Relaxed structures: Imma Zn2SnO4(001) [spinel (100)] on Ibam Ba2ZnSb2(110)

3 cells of Zn2SnO4(001) on 2 of Ba2ZnSb2(110), with [110] along [1-11]; the film is strained by +2.5% and −3.4% in the plane and +0.5% along its normal. The learned potential PET-MAD placed the film on the substrate, for up to three pairs of terminations. DFT then relaxed up to 6 Å on each side of the interface, with the rest of the substrate held and the rest of the film rigid, and the same atoms of each slab alone.

The strained slab of Imma Zn2SnO4(001) [spinel (100)] alone (144 O, 36 Sn and 72 Zn atoms), relaxed in r2SCAN+rVV10:
252
Lattice="3.4842 7.9499 0 -10.4526 7.9499 0 0 0 38.4" pbc="T T F"
O -3.166 3.268 7.115
O -0.261 4.582 7.055
O -4.244 5.642 7.115
O -1.341 6.977 7.055
O -8.391 7.233 7.055
O 1.563 8.291 7.115
O -5.489 8.568 7.115
O -9.471 9.627 7.054
O -2.584 9.883 7.055
O -6.567 10.942 7.115
O -3.664 12.277 7.055
O -7.811 13.867 7.115
Sn -2.251 5.12 7.243
Sn 0.648 6.439 7.243
Sn -7.481 9.089 7.243
Sn -4.574 10.42 7.243
Sn -1.674 11.739 7.243
Sn -6.897 15.72 7.243
Zn 0.36 3.129 8.304
Zn -1.963 8.43 8.304
Zn -4.285 13.73 8.304
O -2.332 5.074 9.243
O 0.73 6.484 9.243
O -7.4 9.134 9.243
O -4.655 10.374 9.243
O -1.593 11.784 9.243
O -6.978 15.674 9.243
Zn -3.112 3.107 9.272
Zn -4.297 5.801 9.273
Zn -5.435 8.407 9.272
Zn 1.51 8.451 9.273
Zn -6.62 11.101 9.273
Zn -7.758 13.707 9.272
O -1.158 2.427 9.411
O -6.251 6.481 9.411
O -3.481 7.728 9.411
O -0.444 9.131 9.411
O -8.574 11.781 9.411
O -5.804 13.027 9.41
Zn -0.801 5.779 10.263
Zn -8.931 8.429 10.263
Zn -3.124 11.079 10.263
O -3.103 3.044 11.435
O -4.306 5.865 11.435
O -5.426 8.344 11.435
O 1.501 8.515 11.435
O -6.629 11.165 11.435
O -7.749 13.643 11.435
Sn -1.092 2.467 11.456
O -0.198 4.364 11.494
Sn -6.317 6.443 11.456
O -8.327 7.014 11.494
O -1.404 7.195 11.493
Sn -3.415 7.767 11.456
Sn -0.51 9.093 11.456
O -2.521 9.664 11.494
O -9.534 9.845 11.493
Sn -8.64 11.743 11.456
O -3.727 12.495 11.493
Sn -5.738 13.066 11.456
Zn -3.704 4.455 12.721
Zn 2.103 7.106 12.721
Zn -6.027 9.755 12.721
O -1.004 2.51 13.488
O -6.403 6.396 13.488
O -3.327 7.81 13.488
O -0.596 9.046 13.488
O -8.726 11.695 13.488
O -5.65 13.11 13.488
Zn -0.219 4.452 13.631
Zn -8.349 7.102 13.631
Zn -1.38 7.102 13.627
Zn -9.51 9.752 13.627
Zn -2.542 9.752 13.631
Zn -3.703 12.402 13.627
O -2.166 5.16 13.769
O 0.566 6.395 13.769
O -7.564 9.045 13.769
O -4.489 10.46 13.769
O -1.757 11.695 13.769
O -6.812 15.76 13.769
Zn -4.867 7.106 14.537
Zn 0.94 9.756 14.537
Zn -7.19 12.406 14.537
O -3.145 3.21 15.818
O -0.242 4.535 15.792
Sn -2.254 5.118 15.804
O -4.265 5.699 15.819
Sn 0.65 6.443 15.805
O -1.361 7.024 15.791
O -8.371 7.185 15.792
O 1.542 8.349 15.819
O -5.468 8.51 15.818
Sn -7.48 9.092 15.805
O -9.491 9.674 15.791
O -2.564 9.835 15.792
Sn -4.577 10.418 15.804
O -6.588 10.999 15.819
Sn -1.673 11.742 15.805
O -3.684 12.324 15.791
O -7.79 13.81 15.818
Sn -6.899 15.718 15.804
Zn 0.361 3.131 17.073
Zn -1.962 8.431 17.073
Zn -4.285 13.73 17.073
O -2.338 5.071 17.841
O 0.738 6.485 17.84
O -7.392 9.135 17.84
O -4.661 10.37 17.841
O -1.585 11.785 17.84
O -6.983 15.67 17.841
Zn -3.122 3.127 17.98
Zn -4.284 5.777 17.984
Zn -5.445 8.427 17.98
Zn 1.523 8.427 17.984
Zn -6.607 11.077 17.984
Zn -7.768 13.727 17.98
O -1.176 2.42 18.122
O -6.231 6.485 18.122
O -3.499 7.72 18.122
O -0.424 9.135 18.122
O -8.554 11.785 18.122
O -5.822 13.02 18.122
Zn -0.802 5.781 18.89
Zn -8.932 8.431 18.89
Zn -3.125 11.081 18.89
O -3.103 3.049 20.144
O -4.306 5.86 20.145
O -5.426 8.349 20.144
O 1.501 8.51 20.145
O -6.629 11.16 20.145
O -7.749 13.649 20.144
Sn -1.092 2.467 20.158
O -0.2 4.374 20.172
Sn -6.319 6.443 20.157
O -8.33 7.024 20.172
O -1.403 7.185 20.171
Sn -3.415 7.768 20.158
Sn -0.512 9.093 20.157
O -2.523 9.674 20.172
O -9.533 9.835 20.171
Sn -8.642 11.743 20.157
O -3.726 12.485 20.171
Sn -5.738 13.067 20.158
Zn -3.704 4.455 21.426
Zn 2.103 7.106 21.426
Zn -6.027 9.755 21.426
O -1.004 2.51 22.193
O -6.403 6.396 22.194
O -3.327 7.81 22.193
O -0.596 9.046 22.194
O -8.726 11.695 22.194
O -5.65 13.11 22.193
Zn -0.219 4.452 22.337
Zn -8.349 7.102 22.337
Zn -1.38 7.102 22.332
Zn -9.51 9.752 22.332
Zn -2.542 9.752 22.337
Zn -3.703 12.402 22.332
O -2.166 5.16 22.475
O 0.566 6.395 22.475
O -7.564 9.045 22.475
O -4.489 10.46 22.475
O -1.757 11.695 22.475
O -6.812 15.76 22.475
Zn -4.867 7.106 23.243
Zn 0.94 9.756 23.243
Zn -7.19 12.406 23.243
O -3.145 3.21 24.524
O -0.242 4.535 24.498
Sn -2.254 5.118 24.51
O -4.265 5.699 24.525
Sn 0.65 6.443 24.511
O -1.361 7.024 24.497
O -8.371 7.185 24.498
O 1.542 8.349 24.525
O -5.468 8.51 24.524
Sn -7.48 9.092 24.511
O -9.491 9.674 24.497
O -2.564 9.835 24.498
Sn -4.577 10.418 24.51
O -6.588 10.999 24.525
Sn -1.673 11.742 24.511
O -3.684 12.324 24.497
O -7.79 13.81 24.524
Sn -6.899 15.718 24.51
Zn 0.361 3.131 25.779
Zn -1.962 8.431 25.779
Zn -4.285 13.73 25.779
O -2.338 5.071 26.546
O 0.738 6.485 26.546
O -7.392 9.135 26.546
O -4.661 10.37 26.546
O -1.585 11.785 26.546
O -6.983 15.67 26.546
Zn -3.122 3.127 26.685
Zn -4.284 5.777 26.69
Zn -5.445 8.427 26.685
Zn 1.523 8.427 26.69
Zn -6.607 11.077 26.69
Zn -7.768 13.727 26.685
O -1.185 2.416 26.794
O -6.223 6.49 26.795
O -3.507 7.716 26.794
O -0.416 9.14 26.795
O -8.546 11.79 26.795
O -5.83 13.016 26.794
Zn -0.801 5.78 27.57
Zn -8.931 8.43 27.57
Zn -3.124 11.079 27.57
Sn -1.075 2.474 28.825
O -0.198 4.361 28.826
Sn -6.337 6.433 28.825
O -8.328 7.01 28.826
O -1.407 7.196 28.826
Sn -3.398 7.774 28.825
Sn -0.53 9.083 28.825
O -2.521 9.66 28.826
O -9.537 9.846 28.826
Sn -8.66 11.733 28.825
O -3.73 12.496 28.826
Sn -5.721 13.074 28.825
O -3.093 3.021 28.887
O -4.319 5.886 28.887
O -5.416 8.321 28.887
O 1.488 8.536 28.887
O -6.641 11.186 28.887
O -7.739 13.621 28.887
Zn -3.704 4.453 30.293
Zn 2.103 7.103 30.293
Zn -6.027 9.753 30.293
O -0.926 2.553 30.925
O -6.48 6.354 30.927
O -3.249 7.853 30.925
O -0.673 9.004 30.927
O -8.803 11.654 30.927
O -5.572 13.153 30.925
Zn -0.292 4.607 30.991
Zn -1.31 6.949 30.989
Zn -8.422 7.256 30.991
Zn -9.44 9.599 30.989
Zn -2.615 9.906 30.991
Zn -3.633 12.249 30.989
O -2.154 5.183 31.138
O 0.55 6.374 31.135
O -10.284 7.833 31.138
O -7.58 9.024 31.135
O -4.476 10.483 31.138
O -1.773 11.674 31.135
Zn -4.863 7.099 31.353
Zn 0.944 9.749 31.353
Zn -7.186 12.399 31.353
